Relaxed structures: Sc2FeGa4Sn2

Biaxial strain was applied to Sc2FeGa4Sn2 in the (001) plane. Positive strain is tensile. Indices refer to the conventional cell of the ordered crystal (I4/mmm). The atoms and the rest of the lattice relaxed, so that the only stress is the imposed one.

Sc2FeGa4Sn2 (I4/mmm), relaxed in r2SCAN (our DFT code):
{"group": "I4/mmm", "cell": {"a": 4.221, "c": 19.069}, "sites": [["Fe", "2a", 0, 0, 0], ["Ga", "8g", 0, 0.5, 0.0656], ["Sc", "4e", 0, 0, 0.1645], ["Sn", "4e", 0, 0, 0.3199]]}

Sc2FeGa4Sn2 (I4/mmm), relaxed in LDA (our DFT code):
{"group": "I4/mmm", "cell": {"a": 4.134, "c": 18.787}, "sites": [["Fe", "2a", 0, 0, 0], ["Ga", "8g", 0, 0.5, 0.0661], ["Sc", "4e", 0, 0, 0.165], ["Sn", "4e", 0, 0, 0.3187]]}

Sc2FeGa4Sn2 (I4/mmm), -0.75% biaxial strain in the (001) plane, relaxed in r2SCAN (our DFT code):
{"group": "I4/mmm", "cell": {"a": 4.19, "c": 19.158}, "sites": [["Fe", "2a", 0, 0, 0], ["Ga", "8g", 0, 0.5, 0.0655], ["Sc", "4e", 0, 0, 0.165], ["Sn", "4e", 0, 0, 0.3198]]}

Sc2FeGa4Sn2 (I4/mmm), -0.75% biaxial strain in the (001) plane, relaxed in PBEsol (GPAW):
{"group": "I4/mmm", "cell": {"a": 4.154, "c": 19.123}, "sites": [["Fe", "2a", 0, 0, 0], ["Ga", "8g", 0, 0.5, 0.0664], ["Sc", "4e", 0, 0, 0.1657], ["Sn", "4e", 0, 0, 0.3185]]}

Sc2FeGa4Sn2 (I4/mmm), -0.75% biaxial strain in the (001) plane, relaxed in LDA (our DFT code):
{"group": "I4/mmm", "cell": {"a": 4.104, "c": 18.872}, "sites": [["Fe", "2a", 0, 0, 0], ["Ga", "8g", 0, 0.5, 0.0661], ["Sc", "4e", 0, 0, 0.1654], ["Sn", "4e", 0, 0, 0.3185]]}

Sc2FeGa4Sn2 (I4/mmm), +0.75% biaxial strain in the (001) plane, relaxed in r2SCAN (our DFT code):
{"group": "I4/mmm", "cell": {"a": 4.253, "c": 18.979}, "sites": [["Fe", "2a", 0, 0, 0], ["Ga", "8g", 0, 0.5, 0.0657], ["Sc", "4e", 0, 0, 0.1641], ["Sn", "4e", 0, 0, 0.32]]}

Sc2FeGa4Sn2 (I4/mmm), +0.75% biaxial strain in the (001) plane, relaxed in PBEsol (GPAW):
{"group": "I4/mmm", "cell": {"a": 4.217, "c": 18.951}, "sites": [["Fe", "2a", 0, 0, 0], ["Ga", "8g", 0, 0.5, 0.0665], ["Sc", "4e", 0, 0, 0.1648], ["Sn", "4e", 0, 0, 0.3188]]}

Sc2FeGa4Sn2 (I4/mmm), +0.75% biaxial strain in the (001) plane, relaxed in LDA (our DFT code):
{"group": "I4/mmm", "cell": {"a": 4.166, "c": 18.702}, "sites": [["Fe", "2a", 0, 0, 0], ["Ga", "8g", 0, 0.5, 0.0662], ["Sc", "4e", 0, 0, 0.1645], ["Sn", "4e", 0, 0, 0.3188]]}

Sc2FeGa4Sn2 (I4/mmm), +1.5% biaxial strain in the (001) plane, relaxed in r2SCAN (our DFT code):
{"group": "I4/mmm", "cell": {"a": 4.285, "c": 18.888}, "sites": [["Fe", "2a", 0, 0, 0], ["Ga", "8g", 0, 0.5, 0.0659], ["Sc", "4e", 0, 0, 0.1636], ["Sn", "4e", 0, 0, 0.3202]]}

Sc2FeGa4Sn2 (I4/mmm), +1.5% biaxial strain in the (001) plane, relaxed in PBEsol (GPAW):
{"group": "I4/mmm", "cell": {"a": 4.248, "c": 18.866}, "sites": [["Fe", "2a", 0, 0, 0], ["Ga", "8g", 0, 0.5, 0.0666], ["Sc", "4e", 0, 0, 0.1643], ["Sn", "4e", 0, 0, 0.319]]}

Sc2FeGa4Sn2 (I4/mmm), +1.5% biaxial strain in the (001) plane, relaxed in LDA (our DFT code):
{"group": "I4/mmm", "cell": {"a": 4.197, "c": 18.619}, "sites": [["Fe", "2a", 0, 0, 0], ["Ga", "8g", 0, 0.5, 0.0663], ["Sc", "4e", 0, 0, 0.1641], ["Sn", "4e", 0, 0, 0.319]]}

Sc2FeGa4Sn2 (I4/mmm), +1.5% biaxial strain in the (001) plane, other dimensions held, relaxed in r2SCAN (our DFT code):
{"group": "I4/mmm", "cell": {"a": 4.285, "c": 19.069}, "sites": [["Fe", "2a", 0, 0, 0], ["Ga", "8g", 0, 0.5, 0.0655], ["Sc", "4e", 0, 0, 0.1634], ["Sn", "4e", 0, 0, 0.3202]]}

Sc2FeGa4Sn2 (I4/mmm), +1.5% biaxial strain in the (001) plane, other dimensions held, relaxed in PBEsol (GPAW):
{"group": "I4/mmm", "cell": {"a": 4.248, "c": 19.037}, "sites": [["Fe", "2a", 0, 0, 0], ["Ga", "8g", 0, 0.5, 0.0663], ["Sc", "4e", 0, 0, 0.1642], ["Sn", "4e", 0, 0, 0.319]]}

Sc2FeGa4Sn2 (I4/mmm), +1.5% biaxial strain in the (001) plane, other dimensions held, relaxed in LDA (our DFT code):
{"group": "I4/mmm", "cell": {"a": 4.197, "c": 18.786}, "sites": [["Fe", "2a", 0, 0, 0], ["Ga", "8g", 0, 0.5, 0.066], ["Sc", "4e", 0, 0, 0.1639], ["Sn", "4e", 0, 0, 0.3189]]}
